Relaxed point defects in RbCoNiAl9 (P-6m2)

Each is one defect in a periodic cell, named by the atoms that it adds and removes. Nearby atoms may have rearranged, and its site needn't be the most stable one. Unless it was free, the lattice is the bulk crystal's, which may come from another functional.

One Rb vacancy (Al54Co6Ni6Rb5), relaxed in r2SCAN:
71
Lattice="3.9659 -6.8691 7.8545 -7.9317 0 7.8545 -3.9659 -6.8691 -7.8545" pbc="T T T"
Rb -3.966 -6.869 -3.975
Al -3.959 -9.834 -1.966
Al -6.562 -8.362 -1.966
Al -1.375 -8.371 -1.966
Al -6.537 -5.393 -1.966
Al -1.401 -5.38 -1.966
Al -3.961 -3.875 -1.966
Al -1.97 -10.293 0.008
Co 0 -9.152 0
Al -7.929 -6.886 0.008
Rb -3.966 -6.869 0.007
Al 0 -6.881 0
Ni -7.931 -4.579 0
Ni 0 -4.58 0
Al -5.938 -3.428 0
Al -1.998 -3.429 0.008
Co -3.972 -2.293 0
Al -2.535 -12.281 1.925
Al 0.007 -10.776 1.929
Al -9.336 -8.356 1.929
Al -9.368 -5.402 1.925
Al 0.006 -2.924 1.925
Al -2.568 -1.475 1.929
Al -3.965 -9.843 1.971
Al -6.566 -8.373 1.971
Al -1.363 -8.369 1.971
Al -6.541 -5.383 1.971
Al -1.391 -5.382 1.971
Al -3.968 -3.865 1.971
Ni -3.966 -11.453 3.927
Al -9.902 -10.297 3.927
Al -5.975 -10.32 3.946
Al -1.956 -10.32 3.909
Al 1.971 -10.297 3.927
Co -7.936 -9.161 3.927
Co 0.004 -9.161 3.927
Al -7.959 -6.884 3.909
Rb -3.966 -6.869 3.927
Al 0.027 -6.884 3.946
Ni -7.936 -4.577 3.927
Ni 0.004 -4.577 3.927
Al -5.95 -3.403 3.946
Al -1.982 -3.403 3.909
Co -3.966 -2.285 3.927
Al -3.966 -0.014 3.927
Al -5.396 -12.281 5.929
Al -7.938 -10.776 5.926
Al -3.967 -9.843 5.884
Al -6.568 -8.369 5.883
Al -1.366 -8.373 5.883
Al 1.404 -8.356 5.926
Al -6.541 -5.382 5.884
Al -1.39 -5.383 5.884
Al 1.436 -5.402 5.929
Al -3.964 -3.865 5.883
Al -7.937 -2.924 5.929
Al -5.363 -1.475 5.926
Al -5.962 -10.293 7.847
Rb -3.966 -6.869 7.847
Al -0.003 -6.886 7.847
Al -5.933 -3.429 7.847
Ni -0.001 -4.579 7.855
Al -1.993 -3.428 7.855
Co -3.96 -2.293 7.855
Al -3.973 -9.834 9.82
Al -6.557 -8.371 9.82
Al -1.37 -8.362 9.82
Al -6.53 -5.38 9.82
Al -1.394 -5.393 9.82
Al -3.971 -3.875 9.82
Rb -3.966 -6.869 11.829

One Co vacancy (Al54Co5Ni6Rb6), relaxed in r2SCAN:
71
Lattice="3.9659 -6.8691 7.8545 -7.9317 0 7.8545 -3.9659 -6.8691 -7.8545" pbc="T T T"
Rb -3.987 -6.881 -3.927
Al -2.001 -3.445 -3.871
Al -3.929 -9.827 -1.955
Al -6.562 -8.355 -1.96
Al -1.4 -8.359 -2.044
Al -6.548 -5.38 -1.945
Al -1.394 -5.428 -1.942
Al -3.983 -3.882 -1.939
Rb 0 -13.723 0
Ni -3.897 -11.409 0
Al -5.93 -10.275 -0.007
Al -1.802 -10.199 0
Al 0 -7.078 0
Al -7.966 -6.867 -0.007
Rb -3.953 -6.876 0
Ni 0 -4.659 0
Al -1.998 -3.466 0.007
Co -3.966 -2.29 0.006
Al -3.928 -9.817 1.942
Al -9.319 -8.378 1.939
Al -6.562 -8.348 1.939
Al -9.363 -5.362 1.942
Al -6.547 -5.378 1.945
Al -0.001 -2.981 1.945
Al -2.543 -12.227 1.955
Al -0.008 -10.771 2.044
Al -1.393 -8.346 2.044
Al -1.386 -5.422 1.955
Al -3.977 -3.878 1.96
Al -2.585 -1.505 1.96
Ni -3.966 -11.437 3.927
Al -5.948 -10.283 3.871
Co -7.932 -9.159 3.919
Co 0 -9.159 3.936
Al -7.95 -6.879 3.871
Rb -3.966 -6.845 3.927
Ni -7.941 -4.585 3.927
Ni 0.01 -4.585 3.927
Al -5.941 -3.43 3.927
Al -1.99 -3.43 3.927
Co -3.966 -2.29 3.927
Al -3.966 -0.009 3.927
Al -1.983 -10.283 3.984
Al 0.018 -6.879 3.984
Al -7.924 -10.771 5.81
Al -6.539 -8.346 5.81
Al -5.389 -12.227 5.9
Al -4.004 -9.817 5.913
Al 1.387 -8.378 5.916
Al -1.37 -8.348 5.916
Al -6.546 -5.422 5.9
Al -1.385 -5.378 5.91
Al 1.432 -5.362 5.913
Al -3.954 -3.878 5.895
Al -7.931 -2.981 5.91
Al -5.347 -1.505 5.895
Al -5.933 -3.466 7.848
Co -3.966 -2.29 7.848
Ni -4.034 -11.409 7.855
Al -2.002 -10.275 7.861
Al -6.13 -10.199 7.855
Rb -3.979 -6.876 7.855
Al 0.035 -6.867 7.861
Al -4.003 -9.827 9.809
Al -1.37 -8.355 9.815
Al -6.538 -5.428 9.796
Al -1.384 -5.38 9.799
Al -3.949 -3.882 9.793
Al -6.532 -8.359 9.899
Al -5.931 -3.445 11.725
Rb -3.945 -6.881 11.782

One Ni vacancy (Al54Co6Ni5Rb6), relaxed in r2SCAN:
71
Lattice="3.9659 -6.8691 7.8545 -7.9317 0 7.8545 -3.9659 -6.8691 -7.8545" pbc="T T T"
Rb -3.966 -6.882 -3.927
Al -2.003 -3.439 -3.889
Al -3.958 -9.829 -1.961
Al -1.362 -8.371 -1.951
Al -6.572 -8.341 -1.957
Al -6.531 -5.394 -2.001
Al -1.4 -5.402 -1.947
Al -3.993 -3.884 -1.946
Al -5.962 -10.265 -0.005
Al -1.943 -10.312 -0.005
Co -7.932 -9.099 0
Rb -11.882 -6.86 0
Rb -3.981 -6.86 0
Al -7.932 -6.725 0
Ni 0 -4.579 0.005
Al -6.074 -3.507 0
Al -2.023 -3.443 0.005
Co -4.018 -2.32 0
Al -2.566 -12.271 1.947
Al 0.027 -10.754 1.946
Al -3.954 -9.825 1.947
Al -6.564 -8.338 1.946
Al -1.364 -8.373 1.951
Al -9.291 -8.341 1.957
Al -9.333 -5.394 2.001
Al -6.526 -5.386 2.001
Al -1.398 -5.396 1.961
Al -3.994 -3.876 1.957
Al -0.008 -2.96 1.961
Al -2.604 -1.501 1.951
Ni -3.966 -11.448 3.92
Al -9.896 -10.293 3.927
Al -5.955 -10.284 3.889
Al -1.963 -10.308 3.889
Co -7.922 -9.153 3.927
Co 0 -9.17 3.927
Rb -3.955 -6.863 3.927
Al 0 -6.891 3.927
Ni -7.932 -4.579 3.935
Ni 0 -4.579 3.927
Al -2.002 -3.424 3.927
Co -3.976 -2.284 3.927
Al -7.918 -6.884 3.965
Al -5.943 -3.415 3.965
Al -5.371 -12.255 5.853
Al -7.904 -10.745 5.897
Al -3.961 -9.828 5.853
Al -6.537 -8.384 5.908
Al -1.388 -8.39 5.897
Al 1.364 -8.373 5.904
Al -6.52 -5.381 5.908
Al -1.406 -5.382 5.893
Al 1.398 -5.396 5.893
Al -3.968 -3.863 5.904
Al -7.944 -2.956 5.908
Al -5.334 -1.469 5.908
Al -0.027 -6.899 7.849
Ni 0 -4.579 7.849
Al -5.824 -10.376 7.855
Co -7.88 -9.189 7.855
Al -7.905 -6.899 7.86
Rb -3.966 -6.887 7.855
Al -5.936 -3.396 7.86
Al -6.544 -8.39 9.812
Al -1.394 -8.384 9.801
Al -6.525 -5.382 9.816
Al -1.412 -5.381 9.801
Al -3.964 -3.863 9.805
Al -3.971 -9.828 9.856
Al -0.014 -6.884 11.744
Rb -3.977 -6.863 11.782

One Al vacancy (Al53Co6Ni6Rb6), relaxed in r2SCAN:
71
Lattice="3.9659 -6.8691 7.8545 -7.9317 0 7.8545 -3.9659 -6.8691 -7.8545" pbc="T T T"
Rb -3.926 -6.842 -3.926
Al -3.953 -9.825 -1.95
Al -6.558 -8.359 -1.961
Al -1.377 -8.343 -1.954
Al -6.535 -5.387 -1.957
Al -3.966 -3.873 -1.965
Al -1.413 -5.382 -1.944
Al -1.972 -10.295 0.006
Co -7.912 -9.155 0.006
Co -0.004 -9.159 0.002
Al -7.89 -6.862 0.021
Al -0.005 -6.881 0
Rb -11.856 -6.842 0.01
Al -5.943 -3.468 0.01
Al -1.957 -3.379 -0.033
Co -3.97 -2.3 -0.001
Rb -4.051 -6.818 0.065
Al -2.565 -12.26 1.962
Al 0.005 -10.753 1.965
Al -3.988 -9.848 1.965
Al -6.562 -8.559 1.968
Al -1.366 -8.37 1.964
Al -9.281 -8.349 1.965
Al -9.188 -5.404 1.966
Al -1.397 -5.361 1.963
Al -3.8 -3.775 1.959
Al 0.011 -2.942 1.965
Al -2.554 -1.44 1.962
Ni -3.964 -11.461 3.916
Al -9.902 -10.279 3.938
Al -1.975 -10.293 3.928
Al 1.968 -10.297 3.901
Co -7.924 -9.15 3.928
Co -0.002 -9.155 3.925
Al -7.9 -6.857 3.917
Al -0.002 -6.883 3.922
Rb -4.052 -6.82 3.863
Ni 0.009 -4.578 3.929
Al -5.934 -3.474 3.907
Co -3.959 -2.309 3.921
Al -3.98 -0.028 3.939
Al -5.984 -10.353 3.961
Ni -7.961 -4.558 4.005
Al -1.954 -3.384 3.965
Al -5.372 -12.268 5.885
Al -7.945 -10.743 5.895
Al -3.977 -9.824 5.871
Al -6.56 -8.367 5.893
Al -1.395 -8.375 5.881
Al 1.365 -8.355 5.886
Al -6.534 -5.385 5.884
Al -1.4 -5.402 5.877
Al 1.409 -5.393 5.891
Al -3.972 -3.879 5.888
Al -7.925 -2.952 5.897
Al -5.342 -1.495 5.891
Ni -3.999 -11.434 7.777
Al -0.015 -6.893 7.843
Al -2.012 -3.485 7.817
Al -5.932 -3.408 7.843
Al -5.962 -10.294 7.881
Rb -3.97 -6.917 7.853
Ni -7.92 -4.575 7.866
Ni 0.003 -4.588 7.852
Al -3.88 -9.948 9.816
Al -6.549 -8.366 9.816
Al -1.376 -8.396 9.817
Al -6.529 -5.387 9.82
Al -1.412 -5.408 9.816
Al -3.996 -3.938 9.82
Rb -3.969 -6.919 11.772
